Relaxed structures from a DFT study of the ligand transfer F* + HCl → Cl* + HF, which hands Cl to a top Si atom (originally bonded to 3 O and 1 F) on amorphous SiO2 with 4.1 F per nm²

They can include metastable forms and reference structures, such as a clean host or a free molecule. Learned potentials proposed many of the starting structures, and made any amorphous part.

A slab (F6H6O54Si29), relaxed in r2SCAN+rVV10 with the first 43 atoms held:
95
Lattice="12.0481 0 0 -0.1842 12.0409 0 0 0 25" pbc="T T F"
H 6.495 8.504 6
H 1.397 2.37 6.221
H 5.891 4.253 6.189
H 11.44 11.547 6.235
O 0.269 11.591 6.618
O 0.771 2.226 6.933
O 8.161 3.645 7.092
H 10.633 4.226 7.212
Si 6.606 3.958 7.436
Si 6.571 8.685 7.449
Si 0.771 0.764 7.654
O 7.192 10.182 7.744
H 2.94 4.14 7.884
Si 9.444 3.98 8.027
O 5.941 2.668 8.148
O 7.549 7.546 8.092
O 5.076 8.57 8.086
O 2.237 0.405 8.21
O 6.488 5.182 8.481
O 9.145 0.083 8.704
O 11.695 0.874 8.784
O 9.067 5.368 8.81
O 3.884 10.753 8.875
O 9.703 2.679 8.951
Si 7.654 6.183 8.968
Si 7.948 10.878 9.001
Si 3.326 0.06 9.347
Si 10.2 1.178 9.301
Si 2.994 4.342 9.335
Si 4.285 9.267 9.312
Si 5.335 2.545 9.649
O 8.806 9.659 9.647
O 4.435 1.199 9.654
O 2.707 5.875 9.705
O 2.968 8.441 9.835
O 4.384 3.811 9.963
O 1.833 3.47 10.075
O 6.863 11.426 10.101
O 7.36 6.45 10.524
O 5.329 9.28 10.562
Si 2.962 7.071 10.73
O 2.308 11.819 10.685
O 6.532 2.605 10.753
O 10.303 1.105 10.918
Si 9.238 9.624 11.224
O 11.588 3.342 11.381
O 4.44 6.92 11.378
Si 1.154 3.299 11.525
O 8.936 3.236 11.63
O 9.225 8.067 11.609
O 10.679 10.266 11.571
Si 7.018 11.509 11.711
Si 10.34 2.447 11.848
O 1.75 7.087 11.802
Si 7.989 7.059 11.885
Si 5.261 8.245 11.855
Si 7.551 2.476 11.969
O 7.844 0.888 12.12
O 1.64 1.892 12.138
O 8.091 10.369 12.108
Si 2.114 0.346 12.161
O 1.555 4.543 12.48
O 6.698 7.846 12.484
O 5.612 11.349 12.479
O 11.469 6.137 12.74
O 0.688 11.514 12.73
Si 1.045 6.041 12.829
O 8.708 5.996 12.871
O 4.341 8.858 13.024
Si 11.343 10.74 12.986
O 3.429 0.284 13.111
O 10.457 2.079 13.409
O 7.019 2.945 13.421
Si 10.129 6.097 13.663
Si 4.675 11.867 13.712
O 10.246 11.588 13.827
O 11.644 9.415 13.865
O 1.545 6.394 14.319
O 5.674 0.98 14.488
Si 9.96 0.955 14.457
F 10.199 4.791 14.538
O 10.128 7.386 14.633
Si 4.181 9.12 14.603
Si 6.986 1.904 14.676
O 8.375 1.062 14.785
O 4.403 10.701 14.8
O 2.732 8.648 15.104
Si 11.083 8.588 15.132
F 5.278 8.328 15.401
Si 1.742 7.446 15.523
F 10.727 1.18 15.806
F 6.805 2.728 15.991
O 0.307 8.037 15.955
F 10.233 9.507 16.073
F 2.353 6.682 16.744

A slab (ClF6H7O54Si29), relaxed in r2SCAN+rVV10 with the first 43 atoms held:
97
Lattice="12.0481 0 0 -0.1842 12.0409 0 0 0 25" pbc="T T F"
H 6.495 8.504 6
H 1.397 2.37 6.221
H 5.891 4.253 6.189
H 11.44 11.547 6.235
O 0.269 11.591 6.618
O 0.771 2.226 6.933
O 8.161 3.645 7.092
H 10.633 4.226 7.212
Si 6.606 3.958 7.436
Si 6.571 8.685 7.449
Si 0.771 0.764 7.654
O 7.192 10.182 7.744
H 2.94 4.14 7.884
Si 9.444 3.98 8.027
O 5.941 2.668 8.148
O 7.549 7.546 8.092
O 5.076 8.57 8.086
O 2.237 0.405 8.21
O 6.488 5.182 8.481
O 9.145 0.083 8.704
O 11.695 0.874 8.784
O 9.067 5.368 8.81
O 3.884 10.753 8.875
O 9.703 2.679 8.951
Si 7.654 6.183 8.968
Si 7.948 10.878 9.001
Si 3.326 0.06 9.347
Si 10.2 1.178 9.301
Si 2.994 4.342 9.335
Si 4.285 9.267 9.312
Si 5.335 2.545 9.649
O 8.806 9.659 9.647
O 4.435 1.199 9.654
O 2.707 5.875 9.705
O 2.968 8.441 9.835
O 4.384 3.811 9.963
O 1.833 3.47 10.075
O 6.863 11.426 10.101
O 7.36 6.45 10.524
O 5.329 9.28 10.562
Si 2.962 7.071 10.73
O 2.308 11.819 10.685
O 6.532 2.605 10.753
O 10.309 1.104 10.917
Si 9.239 9.62 11.224
O 11.59 3.34 11.387
O 4.44 6.92 11.37
Si 1.153 3.293 11.521
O 8.938 3.234 11.619
O 9.224 8.063 11.61
O 10.681 10.261 11.57
Si 7.019 11.506 11.711
Si 10.337 2.444 11.849
O 1.741 7.085 11.794
Si 7.984 7.059 11.887
Si 5.259 8.243 11.854
Si 7.554 2.473 11.968
O 7.849 0.885 12.113
O 1.655 1.897 12.144
O 8.092 10.366 12.107
Si 2.121 0.344 12.164
O 1.554 4.542 12.49
O 6.696 7.85 12.483
O 5.614 11.345 12.481
O 11.444 6.122 12.695
O 0.688 11.518 12.727
Si 1.015 6.052 12.814
O 8.695 5.995 12.876
O 4.335 8.855 13.019
Si 11.346 10.738 12.984
O 3.433 0.282 13.112
O 10.454 2.075 13.409
O 7.048 2.934 13.427
H 3.24 4.4 13.66
Si 10.123 6.089 13.65
Si 4.679 11.861 13.717
O 10.249 11.583 13.826
O 11.653 9.414 13.863
Cl 4.373 4.617 14.232
O 1.482 6.401 14.311
Si 9.961 0.948 14.46
O 5.683 0.969 14.493
F 10.21 4.78 14.52
O 10.152 7.373 14.624
Si 4.187 9.106 14.602
Si 6.991 1.897 14.682
O 8.378 1.048 14.792
O 4.396 10.69 14.799
O 2.743 8.617 15.105
Si 11.09 8.586 15.13
F 5.298 8.329 15.392
Si 1.733 7.434 15.524
F 10.735 1.177 15.803
F 6.815 2.722 15.998
O 0.312 8.053 15.967
F 10.221 9.5 16.058
F 2.333 6.644 16.732

A slab (ClF6H7O54Si29), relaxed in r2SCAN+rVV10 with the first 43 atoms held:
97
Lattice="12.0481 0 0 -0.1842 12.0409 0 0 0 25" pbc="T T F"
H 6.495 8.504 6
H 1.397 2.37 6.221
H 5.891 4.253 6.189
H 11.44 11.547 6.235
O 0.269 11.591 6.618
O 0.771 2.226 6.933
O 8.161 3.645 7.092
H 10.633 4.226 7.212
Si 6.606 3.958 7.436
Si 6.571 8.685 7.449
Si 0.771 0.764 7.654
O 7.192 10.182 7.744
H 2.94 4.14 7.884
Si 9.444 3.98 8.027
O 5.941 2.668 8.148
O 7.549 7.546 8.092
O 5.076 8.57 8.086
O 2.237 0.405 8.21
O 6.488 5.182 8.481
O 9.145 0.083 8.704
O 11.695 0.874 8.784
O 9.067 5.368 8.81
O 3.884 10.753 8.875
O 9.703 2.679 8.951
Si 7.654 6.183 8.968
Si 7.948 10.878 9.001
Si 3.326 0.06 9.347
Si 10.2 1.178 9.301
Si 2.994 4.342 9.335
Si 4.285 9.267 9.312
Si 5.335 2.545 9.649
O 8.806 9.659 9.647
O 4.435 1.199 9.654
O 2.707 5.875 9.705
O 2.968 8.441 9.835
O 4.384 3.811 9.963
O 1.833 3.47 10.075
O 6.863 11.426 10.101
O 7.36 6.45 10.524
O 5.329 9.28 10.562
Si 2.962 7.071 10.73
O 2.308 11.819 10.685
O 6.532 2.605 10.753
O 10.303 1.104 10.918
Si 9.239 9.624 11.225
O 11.58 3.347 11.371
O 4.438 6.92 11.38
Si 1.145 3.294 11.518
O 8.933 3.236 11.63
O 9.224 8.066 11.609
O 10.681 10.263 11.573
Si 7.018 11.51 11.711
Si 10.336 2.448 11.845
O 1.747 7.094 11.802
Si 7.988 7.059 11.885
Si 5.261 8.245 11.854
Si 7.548 2.476 11.971
O 7.844 0.888 12.119
O 1.621 1.887 12.134
O 8.092 10.369 12.108
Si 2.116 0.347 12.162
O 1.534 4.546 12.471
O 6.698 7.847 12.484
O 5.612 11.349 12.481
O 0.698 11.503 12.732
Si 1.04 6.045 12.821
O 11.468 6.164 12.761
O 8.706 5.996 12.871
O 4.341 8.858 13.022
Si 11.349 10.738 12.986
O 3.434 0.294 13.105
O 10.462 2.082 13.405
O 7.028 2.942 13.427
Si 10.119 6.107 13.673
Si 4.675 11.873 13.713
O 10.257 11.588 13.829
O 11.646 9.41 13.866
O 1.582 6.353 14.316
O 5.688 0.972 14.495
Si 9.97 0.956 14.457
F 10.203 4.802 14.547
O 10.103 7.399 14.64
Si 4.178 9.124 14.6
Si 6.997 1.901 14.681
O 8.386 1.059 14.785
Cl 3.738 3.619 14.832
H 2.8 4.493 14.768
O 4.39 10.704 14.797
O 2.727 8.639 15.092
Si 11.083 8.585 15.132
F 5.271 8.335 15.405
Si 1.751 7.431 15.513
F 10.74 1.187 15.803
O 0.306 7.999 15.932
F 6.822 2.719 16.001
F 10.263 9.51 16.092
F 2.367 6.662 16.729

A slab (ClF6H7O54Si29), relaxed in r2SCAN+rVV10 with the first 43 atoms held:
97
Lattice="12.0481 0 0 -0.1842 12.0409 0 0 0 25" pbc="T T F"
H 6.495 8.504 6
H 1.397 2.37 6.221
H 5.891 4.253 6.189
H 11.44 11.547 6.235
O 0.269 11.591 6.618
O 0.771 2.226 6.933
O 8.161 3.645 7.092
H 10.633 4.226 7.212
Si 6.606 3.958 7.436
Si 6.571 8.685 7.449
Si 0.771 0.764 7.654
O 7.192 10.182 7.744
H 2.94 4.14 7.884
Si 9.444 3.98 8.027
O 5.941 2.668 8.148
O 7.549 7.546 8.092
O 5.076 8.57 8.086
O 2.237 0.405 8.21
O 6.488 5.182 8.481
O 9.145 0.083 8.704
O 11.695 0.874 8.784
O 9.067 5.368 8.81
O 3.884 10.753 8.875
O 9.703 2.679 8.951
Si 7.654 6.183 8.968
Si 7.948 10.878 9.001
Si 3.326 0.06 9.347
Si 10.2 1.178 9.301
Si 2.994 4.342 9.335
Si 4.285 9.267 9.312
Si 5.335 2.545 9.649
O 8.806 9.659 9.647
O 4.435 1.199 9.654
O 2.707 5.875 9.705
O 2.968 8.441 9.835
O 4.384 3.811 9.963
O 1.833 3.47 10.075
O 6.863 11.426 10.101
O 7.36 6.45 10.524
O 5.329 9.28 10.562
Si 2.962 7.071 10.73
O 2.308 11.819 10.685
O 6.532 2.605 10.753
O 10.308 1.108 10.918
Si 9.239 9.623 11.224
O 11.594 3.343 11.4
O 4.438 6.92 11.382
Si 1.161 3.297 11.528
O 8.939 3.237 11.627
O 9.226 8.066 11.607
O 10.679 10.265 11.573
Si 7.02 11.51 11.711
O 1.746 7.093 11.799
Si 10.342 2.447 11.853
Si 7.992 7.058 11.885
Si 5.263 8.245 11.855
Si 7.554 2.477 11.967
O 7.848 0.889 12.117
O 1.653 1.892 12.134
O 8.091 10.368 12.108
Si 2.115 0.345 12.163
O 1.578 4.55 12.466
O 6.7 7.844 12.484
O 5.616 11.351 12.483
O 0.684 11.517 12.728
Si 1.055 6.039 12.828
O 11.48 6.128 12.767
O 8.713 5.996 12.869
O 4.344 8.858 13.026
Si 11.344 10.739 12.988
O 3.427 0.27 13.114
O 10.443 2.072 13.413
O 7.021 2.943 13.42
Si 10.127 6.093 13.675
Si 4.676 11.865 13.715
O 10.244 11.579 13.832
O 11.652 9.415 13.867
O 1.592 6.38 14.312
Si 9.952 0.946 14.46
O 5.666 0.986 14.487
F 10.173 4.791 14.555
O 10.123 7.391 14.634
Si 4.193 9.119 14.607
Si 6.983 1.902 14.675
O 8.366 1.05 14.786
O 4.417 10.698 14.806
O 2.746 8.644 15.116
Si 11.092 8.582 15.132
H 2.051 3.923 15.321
F 5.292 8.322 15.397
Cl 1.085 3.11 15.537
Si 1.758 7.437 15.518
F 10.711 1.171 15.814
O 0.317 8.014 15.94
F 6.804 2.731 15.989
F 10.257 9.502 16.086
F 2.369 6.657 16.733

A slab (ClF5H6O54Si29), relaxed in r2SCAN+rVV10 with the first 43 atoms held:
95
Lattice="12.0481 0 0 -0.1842 12.0409 0 0 0 25" pbc="T T F"
H 6.495 8.504 6
H 1.397 2.37 6.221
H 5.891 4.253 6.189
H 11.44 11.547 6.235
O 0.269 11.591 6.618
O 0.771 2.226 6.933
O 8.161 3.645 7.092
H 10.633 4.226 7.212
Si 6.606 3.958 7.436
Si 6.571 8.685 7.449
Si 0.771 0.764 7.654
O 7.192 10.182 7.744
H 2.94 4.14 7.884
Si 9.444 3.98 8.027
O 5.941 2.668 8.148
O 7.549 7.546 8.092
O 5.076 8.57 8.086
O 2.237 0.405 8.21
O 6.488 5.182 8.481
O 9.145 0.083 8.704
O 11.695 0.874 8.784
O 9.067 5.368 8.81
O 3.884 10.753 8.875
O 9.703 2.679 8.951
Si 7.654 6.183 8.968
Si 7.948 10.878 9.001
Si 3.326 0.06 9.347
Si 10.2 1.178 9.301
Si 2.994 4.342 9.335
Si 4.285 9.267 9.312
Si 5.335 2.545 9.649
O 8.806 9.659 9.647
O 4.435 1.199 9.654
O 2.707 5.875 9.705
O 2.968 8.441 9.835
O 4.384 3.811 9.963
O 1.833 3.47 10.075
O 6.863 11.426 10.101
O 7.36 6.45 10.524
O 5.329 9.28 10.562
Si 2.962 7.071 10.73
O 2.308 11.819 10.685
O 6.532 2.605 10.753
O 10.303 1.104 10.918
Si 9.239 9.623 11.225
O 11.588 3.342 11.38
O 4.44 6.92 11.378
Si 1.154 3.3 11.525
O 8.936 3.236 11.634
O 9.224 8.066 11.609
O 10.679 10.265 11.572
Si 7.018 11.508 11.711
Si 10.34 2.446 11.848
O 1.75 7.088 11.801
Si 7.988 7.059 11.886
Si 5.261 8.245 11.854
Si 7.55 2.475 11.97
O 7.843 0.888 12.121
O 1.638 1.892 12.138
O 8.091 10.369 12.108
Si 2.114 0.347 12.161
O 1.553 4.545 12.48
O 6.698 7.847 12.484
O 5.611 11.348 12.48
O 11.463 6.134 12.723
O 0.689 11.513 12.731
Si 1.039 6.043 12.825
O 8.705 5.996 12.873
O 4.34 8.858 13.022
Si 11.344 10.738 12.987
O 3.43 0.287 13.109
O 10.459 2.077 13.409
O 7.018 2.943 13.422
Si 10.13 6.093 13.656
Si 4.674 11.865 13.712
O 10.248 11.585 13.829
O 11.646 9.412 13.865
O 1.522 6.401 14.318
O 5.676 0.975 14.491
Si 9.962 0.953 14.458
F 10.203 4.783 14.527
O 10.138 7.377 14.633
Si 4.17 9.119 14.6
Si 6.986 1.901 14.676
O 8.377 1.061 14.786
O 4.395 10.699 14.799
O 2.714 8.65 15.086
Si 11.088 8.583 15.133
F 5.259 8.326 15.407
Si 1.745 7.436 15.536
F 10.728 1.179 15.807
F 6.805 2.725 15.992
O 0.309 8.041 15.964
F 10.23 9.5 16.069
Cl 2.552 6.454 17.094
